Relaxed surfaces of SrZn12 (Fm-3c)

Miller indices refer to the conventional cell with roughly a = 11.9 Å. A slab's termination, or an adsorbate's site, needn't be the most stable one. Unless it was free, the lattice is the bulk crystal's, which may come from another functional.

A (100) slab (4 Sr and 48 Zn atoms), relaxed in r2SCAN:
52
Lattice="8.4312 0 0 0 8.4312 0 0 0 27.3236" pbc="T T F"
Sr 4.216 0 7.984
Zn 7.536 0.849 8.734
Zn 3.367 3.32 8.734
Zn 5.064 5.111 8.734
Zn 0.895 7.583 8.734
Zn 1.526 1.571 9.214
Zn 5.786 2.69 9.214
Zn 2.645 5.742 9.214
Zn 6.905 6.861 9.214
Zn 5.937 0.517 10.748
Zn 3.699 1.721 10.748
Zn 7.941 2.497 10.661
Zn 1.719 3.725 10.661
Zn 6.712 4.706 10.661
Zn 0.49 5.935 10.661
Zn 4.733 6.71 10.748
Zn 2.494 7.914 10.748
Zn 1.476 1.496 12.036
Zn 5.711 2.74 12.036
Zn 2.72 5.692 12.036
Zn 6.955 6.936 12.036
Zn 7.452 0.981 12.796
Zn 3.234 3.236 12.796
Zn 5.197 5.195 12.796
Zn 0.979 7.45 12.796
Sr 0 4.216 13.625
Sr 4.216 0 13.699
Zn 0.981 0.979 14.528
Zn 5.195 3.234 14.528
Zn 3.236 5.197 14.528
Zn 7.45 7.452 14.528
Zn 6.936 1.476 15.288
Zn 2.74 2.72 15.288
Zn 5.692 5.711 15.288
Zn 1.496 6.955 15.288
Zn 0.517 2.494 16.576
Zn 6.71 3.699 16.576
Zn 1.721 4.733 16.576
Zn 7.914 5.937 16.576
Zn 2.497 0.49 16.663
Zn 4.706 1.719 16.663
Zn 3.725 6.712 16.663
Zn 5.935 7.941 16.663
Zn 6.861 1.526 18.109
Zn 2.69 2.645 18.109
Zn 5.742 5.786 18.109
Zn 1.571 6.905 18.109
Zn 0.849 0.895 18.589
Zn 5.111 3.367 18.589
Zn 3.32 5.064 18.589
Zn 7.583 7.536 18.589
Sr 0 4.216 19.34

A (100) slab (4 Sr and 48 Zn atoms), relaxed in r2SCAN with the first 18 atoms held:
52
Lattice="8.4312 0 0 0 8.4312 0 0 0 26.4501" pbc="T T F"
Zn 6.941 1.49 12.061
Zn 2.725 2.725 12.061
Zn 5.706 5.706 12.061
Zn 1.49 6.941 12.061
Zn 0.976 0.976 12.788
Zn 5.191 3.24 12.788
Zn 3.24 5.191 12.788
Zn 7.456 7.456 12.788
Sr 4.216 0 13.662
Sr 0 4.216 13.662
Zn 7.456 0.976 14.535
Zn 3.24 3.24 14.535
Zn 5.191 5.191 14.535
Zn 0.976 7.456 14.535
Zn 1.49 1.49 15.263
Zn 5.706 2.725 15.263
Zn 2.725 5.706 15.263
Zn 6.941 6.941 15.263
Sr 4.216 0 7.951
Sr 0 4.216 7.951
Zn 0.885 0.885 8.683
Zn 5.101 3.331 8.683
Zn 3.331 5.101 8.683
Zn 7.546 7.546 8.683
Zn 6.892 1.539 9.194
Zn 2.676 2.676 9.194
Zn 5.755 5.755 9.194
Zn 1.539 6.892 9.194
Zn 2.477 0.496 10.713
Zn 4.712 1.738 10.713
Zn 0.496 2.477 10.713
Zn 6.693 3.719 10.713
Zn 1.738 4.712 10.713
Zn 7.935 5.954 10.713
Zn 3.719 6.693 10.713
Zn 5.954 7.935 10.713
Zn 5.921 0.506 16.62
Zn 3.709 1.706 16.62
Zn 7.925 2.51 16.62
Zn 1.706 3.709 16.62
Zn 6.726 4.722 16.62
Zn 0.506 5.921 16.62
Zn 4.722 6.726 16.62
Zn 2.51 7.925 16.62
Zn 1.554 1.554 18.049
Zn 5.769 2.662 18.049
Zn 2.662 5.769 18.049
Zn 6.878 6.878 18.049
Zn 7.573 0.859 18.535
Zn 3.357 3.357 18.535
Zn 5.074 5.074 18.535
Zn 0.859 7.573 18.535

A (210) slab (8 Sr and 96 Zn atoms), relaxed in r2SCAN:
104
Lattice="11.9236 0 0 -5.9618 13.3309 0 0 0 26.648" pbc="T T F"
Zn 0 2.415 7.961
Zn 5.962 3.937 8.504
Zn 0 5.093 8.497
Zn 2.191 1.176 8.735
Zn 9.733 1.176 8.735
Zn 4.655 1.783 8.832
Zn 7.269 1.783 8.832
Zn 4.725 6.144 8.909
Zn 7.198 6.144 8.909
Zn -2.148 12.665 9.238
Zn 2.148 12.665 9.238
Zn -2.217 5.983 9.334
Zn 2.217 5.983 9.334
Zn 0 11.205 9.265
Zn 0 7.393 9.38
Sr -2.975 9.315 9.391
Sr 2.975 9.315 9.391
Zn -1.466 3.427 9.722
Zn 1.466 3.427 9.722
Zn -4.624 12.305 9.761
Zn 4.624 12.305 9.761
Zn 3.856 3.993 10.002
Zn 8.067 3.993 10.002
Zn 0 1.186 10.222
Zn 5.962 7.873 10.333
Zn 5.962 0.24 10.473
Zn 5.962 10.375 10.722
Zn 5.962 2.781 11.022
Zn 0 9.357 11.044
Zn 3.839 6.593 11.328
Zn 8.084 6.593 11.328
Zn -1.364 11.57 11.487
Zn 1.364 11.57 11.487
Zn -1.386 7.205 11.582
Zn 1.386 7.205 11.582
Zn 0 3.141 11.887
Zn 2.128 4.72 11.872
Zn 9.795 4.72 11.872
Sr 3 1.327 12.036
Sr 8.923 1.327 12.036
Zn -3.85 11.282 12.07
Zn 3.85 11.282 12.07
Zn 5.962 12.783 12.085
Zn 4.59 8.808 12.369
Zn 7.334 8.808 12.369
Zn 4.572 4.394 12.548
Zn 7.351 4.394 12.548
Zn -2.105 9.411 12.689
Zn 2.105 9.411 12.689
Zn 5.962 6.608 12.846
Zn 0 13.19 13.038
Zn 0 5.595 13.094
Zn 5.962 2.404 13.554
Zn 0 8.139 13.61
Zn 0 1.391 13.802
Zn -2.105 11.919 13.959
Zn 2.105 11.919 13.959
Zn -1.39 3.604 14.1
Zn 1.39 3.604 14.1
Zn -4.59 12.521 14.279
Zn 4.59 12.521 14.279
Sr -2.961 6.672 14.612
Sr 2.961 6.672 14.612
Zn 5.962 8.547 14.563
Zn -3.85 10.048 14.578
Zn 3.85 10.048 14.578
Zn 3.834 3.278 14.776
Zn 8.09 3.278 14.776
Zn 5.962 4.858 14.761
Zn 4.576 0.793 15.066
Zn 7.348 0.793 15.066
Zn -1.364 9.76 15.161
Zn 1.364 9.76 15.161
Zn 2.122 1.405 15.32
Zn 9.801 1.405 15.32
Zn 0 5.218 15.626
Zn 0 11.973 15.604
Zn 5.962 10.954 15.926
Zn 0 7.759 16.175
Zn 0 0.126 16.315
Zn 5.962 6.812 16.426
Zn 2.106 4.006 16.646
Zn 9.818 4.006 16.646
Zn 4.496 4.571 16.926
Zn 7.428 4.571 16.926
Zn 4.624 9.024 16.887
Zn 7.299 9.024 16.887
Zn 5.962 0.606 17.268
Zn 3.745 2.015 17.314
Zn 8.178 2.015 17.314
Sr -2.975 12.014 17.257
Sr 2.975 12.014 17.257
Zn -2.148 8.664 17.41
Zn 2.148 8.664 17.41
Zn 0 10.124 17.383
Zn 1.237 1.855 17.739
Zn 10.687 1.855 17.739
Zn -1.307 6.216 17.816
Zn 1.307 6.216 17.816
Zn 3.771 6.823 17.914
Zn 8.153 6.823 17.914
Zn 0 4.062 18.144
Zn 5.962 2.906 18.151
Zn 5.962 5.583 18.687

A (110) slab (6 Sr and 72 Zn atoms), relaxed in r2SCAN:
78
Lattice="8.4312 0 0 0 11.9236 0 0 0 28.0468" pbc="T T F"
Sr 4.216 2.981 7.889
Zn 2.363 0.078 8.351
Zn 6.069 5.884 8.351
Zn 0.964 2.182 8.692
Zn 7.467 3.78 8.692
Zn 7.487 8.112 8.78
Zn 0.944 9.774 8.78
Zn 6.939 1.32 9.057
Zn 1.493 4.642 9.057
Zn 1.496 7.299 9.108
Zn 6.935 10.586 9.108
Zn 4.764 0 9.358
Zn 3.667 5.962 9.358
Zn 0.495 0.032 10.161
Zn 7.937 5.929 10.161
Zn 5.648 7.345 10.387
Zn 2.783 10.54 10.387
Zn 2.765 1.388 10.506
Zn 5.667 4.573 10.506
Zn 5.217 2.105 10.936
Zn 3.214 3.857 10.936
Zn 3.229 8.073 10.873
Zn 5.202 9.812 10.873
Zn 1.752 5.97 11.412
Zn 6.679 11.916 11.412
Sr 0 2.981 11.925
Sr 0 8.943 11.985
Zn 6.687 5.966 12.418
Zn 1.745 11.919 12.418
Zn 5.188 8.071 12.866
Zn 3.243 9.814 12.866
Zn 3.224 2.129 12.954
Zn 5.207 3.833 12.954
Zn 5.692 1.364 13.386
Zn 2.739 4.597 13.386
Zn 2.716 7.365 13.393
Zn 5.716 10.521 13.393
Zn 0.508 5.976 13.685
Zn 7.923 11.909 13.685
Zn 4.724 5.976 14.362
Zn 3.707 11.909 14.362
Zn 1.477 1.364 14.66
Zn 6.954 4.597 14.66
Zn 6.931 7.365 14.654
Zn 1.5 10.521 14.654
Zn 7.439 2.129 15.092
Zn 0.992 3.833 15.092
Zn 0.973 8.071 15.18
Zn 7.459 9.814 15.18
Zn 2.471 5.966 15.628
Zn 5.96 11.919 15.628
Sr 4.216 2.981 16.121
Sr 4.216 8.943 16.062
Zn 5.968 5.97 16.635
Zn 2.463 11.916 16.635
Zn 1.002 2.105 17.111
Zn 7.43 3.857 17.111
Zn 7.445 8.073 17.174
Zn 0.986 9.812 17.174
Zn 6.98 1.388 17.541
Zn 1.451 4.573 17.541
Zn 1.432 7.345 17.66
Zn 6.999 10.54 17.66
Zn 4.71 0.032 17.886
Zn 3.721 5.929 17.886
Zn 0.548 0 18.688
Zn 7.883 5.962 18.688
Zn 5.712 7.299 18.939
Zn 2.72 10.586 18.939
Zn 2.723 1.32 18.99
Zn 5.708 4.642 18.99
Zn 3.272 8.112 19.267
Zn 5.16 9.774 19.267
Zn 5.18 2.182 19.355
Zn 3.252 3.78 19.355
Zn 6.578 0.078 19.696
Zn 1.853 5.884 19.696
Sr 0 2.981 20.158

A (310) slab (12 Sr and 144 Zn atoms), relaxed in r2SCAN:
156
Lattice="11.9236 0 0 0 18.8528 0 0 0 27.9967" pbc="T T F"
Zn 0.001 2.408 8.001
Zn 11.919 5.09 8.157
Zn 5.946 3.971 8.302
Zn 4.729 6.269 8.42
Zn 7.176 6.212 8.465
Sr 2.981 9.33 8.582
Zn 0.028 7.453 8.793
Zn 2.185 1.249 8.915
Zn 9.737 1.247 8.905
Zn 4.637 1.891 8.946
Zn 7.272 1.889 8.93
Zn 2.227 6.085 8.854
Zn 9.731 6.095 8.912
Zn 5.985 8.212 9.538
Zn 1.501 3.623 9.577
Zn 10.439 3.603 9.596
Zn 3.817 18.367 9.674
Zn 8.108 18.368 9.667
Zn 8.067 4.227 9.798
Zn 3.881 4.256 9.816
Zn 5.946 10.766 9.873
Zn 5.961 16.91 9.901
Zn 11.919 9.706 10.058
Zn 1.266 11.917 10.163
Zn 10.695 11.918 10.241
Zn 1.333 18.075 10.239
Zn 10.59 18.074 10.238
Sr 2.982 15.077 10.287
Sr 8.94 15.08 10.297
Zn 0.003 1.473 10.381
Zn 5.979 13.144 10.579
Zn 8.091 7.01 10.69
Zn 3.756 11.81 10.665
Zn 8.154 11.769 10.695
Zn 5.965 0.572 10.754
Zn 3.84 6.961 10.752
Zn 10.518 7.664 10.908
Zn 5.96 3.146 10.956
Zn 1.406 7.656 10.977
Zn 7.386 9.321 11.429
Zn 0.019 13.778 11.425
Zn 2.115 5.217 11.543
Zn 4.542 9.297 11.495
Zn 0.003 16.309 11.47
Zn 9.794 5.224 11.553
Zn 9.809 9.974 11.63
Zn 2.104 9.997 11.719
Zn 0.008 3.655 11.75
Zn 5.965 15.338 11.922
Zn 4.603 17.592 12.049
Zn 7.325 17.598 12.047
Sr 2.999 1.879 12.162
Sr 8.927 1.881 12.158
Zn 7.343 4.979 12.222
Zn 5.975 7.219 12.168
Zn 4.575 4.98 12.255
Zn 0 0.028 12.466
Zn 2.101 12.645 12.574
Zn 9.805 12.662 12.579
Zn 0.001 6.288 12.658
Zn 4.554 13.303 12.748
Zn 2.111 17.394 12.668
Zn 9.813 17.397 12.671
Zn 11.914 8.911 12.758
Zn 7.365 13.314 12.778
Zn 1.376 14.988 13.319
Zn 10.556 14.995 13.312
Zn 5.966 0.568 13.362
Zn 3.855 10.896 13.399
Zn 8.075 10.887 13.377
Zn 5.963 3.134 13.501
Zn 3.858 15.642 13.55
Zn 8.064 15.654 13.553
Zn 5.962 9.332 13.67
Zn 0.001 2.182 13.891
Zn 1.389 4.414 13.888
Zn 10.537 4.417 13.865
Sr 2.977 7.535 14.03
Sr 8.947 7.548 13.967
Zn 1.386 10.665 14.131
Zn 10.534 10.668 14.109
Zn -0.001 12.9 14.106
Zn 5.962 5.751 14.327
Zn 3.859 18.281 14.444
Zn 8.065 18.293 14.446
Zn 5.961 11.948 14.495
Zn 3.848 4.195 14.62
Zn 8.069 4.186 14.598
Zn 5.958 14.514 14.635
Zn 1.367 0.087 14.685
Zn 10.548 0.094 14.678
Zn 4.558 1.768 15.219
Zn 7.37 1.78 15.249
Zn 0.01 6.171 15.239
Zn -0.001 8.794 15.339
Zn 2.11 16.538 15.326
Zn 9.813 16.541 15.329
Zn 2.119 2.421 15.417
Zn 9.822 2.437 15.423
Zn 0 15.054 15.53
Zn 7.349 10.102 15.742
Zn 5.948 7.864 15.829
Zn 4.581 10.103 15.775
Sr 2.996 13.201 15.839
Sr 8.924 13.203 15.835
Zn 4.599 16.337 15.95
Zn 7.321 16.343 15.947
Zn 5.958 18.597 16.075
Zn 11.916 11.427 16.246
Zn 9.819 5.085 16.278
Zn 2.114 5.108 16.367
Zn 2.129 9.859 16.444
Zn 7.381 5.785 16.501
Zn 9.809 9.866 16.454
Zn 11.92 17.626 16.527
Zn 11.904 1.304 16.572
Zn 4.538 5.762 16.568
Zn 10.518 7.426 17.019
Zn 5.963 11.936 17.041
Zn 1.405 7.418 17.088
Zn 8.083 8.121 17.245
Zn 5.958 14.51 17.243
Zn 3.77 3.313 17.302
Zn 8.168 3.272 17.332
Zn 3.832 8.072 17.307
Zn 5.944 1.938 17.418
Zn 11.92 13.61 17.616
Sr 2.984 0.002 17.7
Sr 8.942 0.005 17.71
Zn 1.229 3.164 17.756
Zn 10.657 3.165 17.834
Zn 1.334 15.861 17.759
Zn 10.591 15.861 17.758
Zn 0.004 5.376 17.938
Zn 5.978 4.317 18.124
Zn 5.963 17.025 18.096
Zn 8.043 10.826 18.18
Zn 3.857 10.855 18.199
Zn 3.815 15.567 18.33
Zn 8.106 15.568 18.323
Zn 1.485 11.479 18.401
Zn 10.422 11.459 18.419
Zn 5.939 6.87 18.459
Zn 2.192 8.987 19.085
Zn 9.697 8.998 19.142
Zn 4.651 13.193 19.067
Zn 7.286 13.191 19.051
Zn 2.187 13.835 19.092
Zn 9.739 13.833 19.081
Zn 11.896 7.629 19.204
Sr 8.942 5.752 19.415
Zn 4.748 8.871 19.531
Zn 7.195 8.813 19.576
Zn 5.977 11.111 19.695
Zn 0.004 9.992 19.84
Zn -0.001 12.674 19.996

A (331) slab (8 Sr and 96 Zn atoms), relaxed in r2SCAN:
104
Lattice="8.4312 0 0 4.2156 18.3754 0 0 0 26.2111" pbc="T T F"
Zn 5.197 2.821 8.106
Zn 3.268 1.245 8.196
Zn 2.824 3.772 8.274
Zn 9.023 5.318 8.305
Zn 6.058 17.452 8.273
Sr 4.248 14.517 8.443
Zn 7.375 9.258 8.508
Zn 5.692 0.431 8.61
Zn 6.93 6.786 8.623
Zn 6.008 11.333 8.557
Zn 8.544 11.547 8.625
Zn 4.808 5.323 8.742
Zn 9.358 7.676 8.955
Zn 7.517 15.542 9.071
Zn 6.978 4.176 9.157
Zn 12.114 17.738 9.242
Zn 9.961 16.343 9.3
Zn 10.922 11.773 9.425
Zn 9.426 13.892 9.388
Sr 4.225 8.697 9.666
Zn 2.586 5.815 9.783
Zn 0.937 3.422 9.876
Zn 1.408 0.952 9.951
Zn 6.965 13.274 10.016
Zn 7.351 1.805 10.107
Zn 7.935 17.913 10.108
Zn 9.455 9.777 10.338
Zn 4.72 11.998 10.603
Zn 5.678 16.649 10.669
Zn 6.007 5.968 10.933
Zn 7.447 8.143 10.939
Zn 6.985 10.591 10.9
Sr 4.201 2.89 11.245
Zn 10.202 18.236 11.229
Zn 11.658 16.067 11.272
Zn 8.938 12.18 11.425
Zn 11.166 13.562 11.356
Zn 9.948 7.522 11.479
Zn 5.204 14.356 11.683
Zn 7.458 3.983 11.751
Zn 2.712 10.891 11.93
Zn 1.502 4.834 12.017
Zn 3.726 6.211 12.115
Zn 2.432 0.103 12.241
Zn 0.984 2.28 12.204
Sr 8.425 15.458 12.385
Zn 5.163 10.328 12.609
Zn 6.67 12.471 12.594
Zn 5.696 7.799 12.741
Zn 6.923 1.7 12.807
Zn 7.954 6.392 12.803
Zn 3.247 8.629 13.001
Zn 5.184 16.516 13.21
Zn 4.693 0.377 13.408
Zn 5.724 5.07 13.404
Zn 11.166 17.346 13.47
Zn 10.193 12.674 13.617
Zn 11.7 14.817 13.603
Sr 8.437 9.688 13.826
Zn 3.232 4.49 14.007
Zn 1.784 6.667 13.97
Zn 0.49 0.559 14.096
Zn 2.714 1.936 14.194
Zn 5.719 14.254 14.281
Zn 5.189 2.787 14.46
Zn 3.227 10.79 14.529
Zn 6.914 17.623 14.732
Zn 7.925 12.965 14.786
Zn 5.204 9.078 14.939
Zn 5.696 11.583 14.856
Sr 8.446 3.88 14.966
Zn 6.661 6.91 14.982
Zn 6.64 0.802 15.278
Zn 9.878 14.554 15.311
Zn 9.415 17.002 15.272
Zn 2.754 8.496 15.542
Zn 3.711 13.147 15.608
Zn 7.407 15.368 15.874
Zn 5.296 4.965 16.104
Zn 8.928 7.232 16.103
Zn 9.898 11.871 16.195
Zn 3.279 3.348 16.335
Zn 2.808 5.818 16.26
Zn 1.63 0.955 16.428
Sr 4.206 16.449 16.545
Zn 7.437 11.253 16.823
Zn 5.94 13.372 16.786
Zn 6.901 8.803 16.911
Zn 4.748 7.407 16.969
Zn 5.669 2.594 17.054
Zn 9.345 9.604 17.14
Zn 7.504 17.469 17.256
Zn 7.839 1.447 17.469
Zn 6.955 6.339 17.601
Zn 8.318 13.598 17.587
Zn 9.933 18.359 17.588
Zn 10.854 13.812 17.654
Zn 9.487 15.888 17.703
Sr 4.183 10.628 17.768
Zn 3.624 1.452 17.906
Zn 1.392 2.998 17.937
Zn 2.373 7.693 17.938
Zn 9.379 5.525 18.015
Zn 7.449 3.949 18.105

A (221) slab (12 Sr and 144 Zn atoms), relaxed in r2SCAN:
156
Lattice="8.4312 0 0 0 25.2937 0 0 0 27.3236" pbc="T T F"
Sr 4.224 8.434 7.884
Zn 2.407 5.291 8.245
Zn 8.3 5.508 8.25
Zn 1.819 17.847 8.281
Zn 4.37 18.126 8.251
Zn 1.036 3.233 8.444
Zn 3.226 15.828 8.416
Zn 4.788 11.834 8.518
Zn 0.871 9.545 8.606
Zn 6.926 10.372 8.623
Zn 3.294 22.153 8.708
Zn 7.867 24.589 8.682
Zn 1.519 0.788 8.835
Zn 7.419 7.887 8.767
Zn 2.699 13.388 8.801
Zn 5.181 20.497 8.83
Zn 5.659 23.011 8.8
Zn 7.503 1.7 9.091
Zn 5.936 5.82 9.094
Zn 0.522 12.016 9.079
Zn 5.134 14.244 9.1
Zn 6.71 18.449 9.096
Zn 3.65 24.676 9.088
Zn 1.448 7.331 9.535
Zn 2.729 10.868 9.612
Zn 2.765 19.899 9.554
Zn 1.477 23.55 9.649
Sr 4.212 2.8 9.655
Sr 8.419 15.408 9.66
Zn 6.739 12.501 10.1
Zn 5.858 25.219 10.102
Zn 7.418 3.953 10.2
Zn 3.698 6.167 10.243
Zn 5.217 16.552 10.205
Zn 0.5 18.805 10.208
Zn 5.181 10.287 10.508
Zn 7.505 22.898 10.469
Zn 1.444 4.819 10.684
Zn 2.783 17.432 10.713
Zn 5.696 7.824 10.826
Zn 6.959 20.451 10.766
Zn 1.045 21.304 10.873
Zn 0.99 2.383 10.984
Zn 3.187 8.672 10.991
Zn 3.221 14.998 10.969
Zn 7.912 6.455 11.057
Zn 4.742 19.069 11.118
Zn 2.449 0.213 11.215
Zn 1.764 12.835 11.171
Zn 6.912 1.836 11.606
Zn 5.733 14.463 11.612
Zn 5.707 5.206 11.669
Zn 6.937 17.822 11.669
Sr 8.406 9.825 11.782
Sr 4.23 22.466 11.822
Zn 1.748 6.879 12.186
Zn 3.221 10.989 12.249
Zn 2.421 19.507 12.171
Zn 7.933 13.215 12.316
Zn 0.988 23.632 12.255
Zn 4.712 0.591 12.356
Zn 3.256 4.734 12.426
Zn 0.94 17.355 12.429
Zn 5.703 11.855 12.47
Zn 6.941 24.511 12.456
Zn 2.742 2.232 12.825
Zn 1.476 14.85 12.817
Zn 5.201 9.351 12.933
Zn 7.443 21.999 12.895
Zn 0.491 0.845 13.032
Zn 5.181 3.085 13.048
Zn 3.718 13.471 13.001
Zn 7.467 15.691 13.052
Zn 6.658 7.206 13.164
Zn 6.014 19.833 13.173
Sr 8.383 4.228 13.648
Zn 2.725 8.843 13.585
Zn 1.492 21.478 13.559
Zn 1.491 12.235 13.739
Sr 4.264 16.85 13.675
Zn 2.724 24.894 13.764
Zn 6.633 1.246 14.151
Zn 5.989 13.872 14.159
Zn 5.179 5.387 14.272
Zn 0.498 7.607 14.323
Zn 7.466 17.993 14.275
Zn 3.724 20.233 14.292
Zn 7.446 11.727 14.39
Zn 5.203 24.373 14.428
Zn 2.739 6.228 14.507
Zn 1.473 18.847 14.499
Zn 3.276 3.723 14.894
Zn 6.944 9.223 14.853
Zn 0.959 16.344 14.897
Zn 5.706 21.861 14.867
Zn 4.714 7.863 15.008
Zn 7.935 20.487 14.967
Zn 0.995 10.089 15.074
Zn 2.468 14.199 15.138
Zn 3.227 22.74 15.068
Zn 1.795 1.571 15.153
Sr 4.241 11.253 15.542
Sr 8.417 23.906 15.501
Zn 5.71 3.256 15.655
Zn 6.914 6.615 15.711
Zn 6.94 15.872 15.655
Zn 5.735 19.242 15.718
Zn 1.766 20.865 16.109
Zn 7.905 2.009 16.206
Zn 2.451 8.243 16.152
Zn 1.028 12.406 16.333
Zn 4.735 14.623 16.267
Zn 3.225 18.695 16.34
Zn 0.995 6.08 16.355
Zn 6.951 13.254 16.497
Zn 3.171 25.068 16.451
Zn 5.687 0.627 16.558
Zn 1.433 3.646 16.61
Zn 2.772 16.259 16.64
Zn 7.465 10.791 16.816
Zn 5.142 23.474 16.855
Zn 3.715 2.273 17.115
Zn 7.43 4.526 17.119
Zn 0.518 14.911 17.08
Zn 5.229 17.125 17.123
Zn 5.908 8.577 17.224
Zn 6.789 21.153 17.221
Sr 4.228 5.67 17.663
Zn 1.486 10.21 17.712
Sr 0.003 18.278 17.669
Zn 2.738 22.822 17.675
Zn 1.451 1.179 17.77
Zn 2.768 13.747 17.789
Zn 5.937 2.629 18.228
Zn 7.513 6.834 18.223
Zn 3.693 9.062 18.244
Zn 6.71 15.258 18.229
Zn 5.144 19.378 18.232
Zn 0.566 21.696 18.235
Zn 7.466 0.581 18.493
Zn 1.517 7.69 18.523
Zn 2.697 20.29 18.489
Zn 6.988 23.361 18.524
Zn 5.228 13.191 18.556
Zn 4.78 21.783 18.642
Zn 0.921 24.219 18.616
Zn 5.721 10.706 18.701
Zn 3.345 11.533 18.717
Zn 7.859 9.244 18.806
Zn 0.989 5.25 18.907
Zn 3.18 17.845 18.879
Zn 2.397 3.231 19.042
Zn 8.277 2.952 19.073
Zn 4.347 15.57 19.073
Zn 1.809 15.787 19.079
Sr 8.423 12.644 19.439
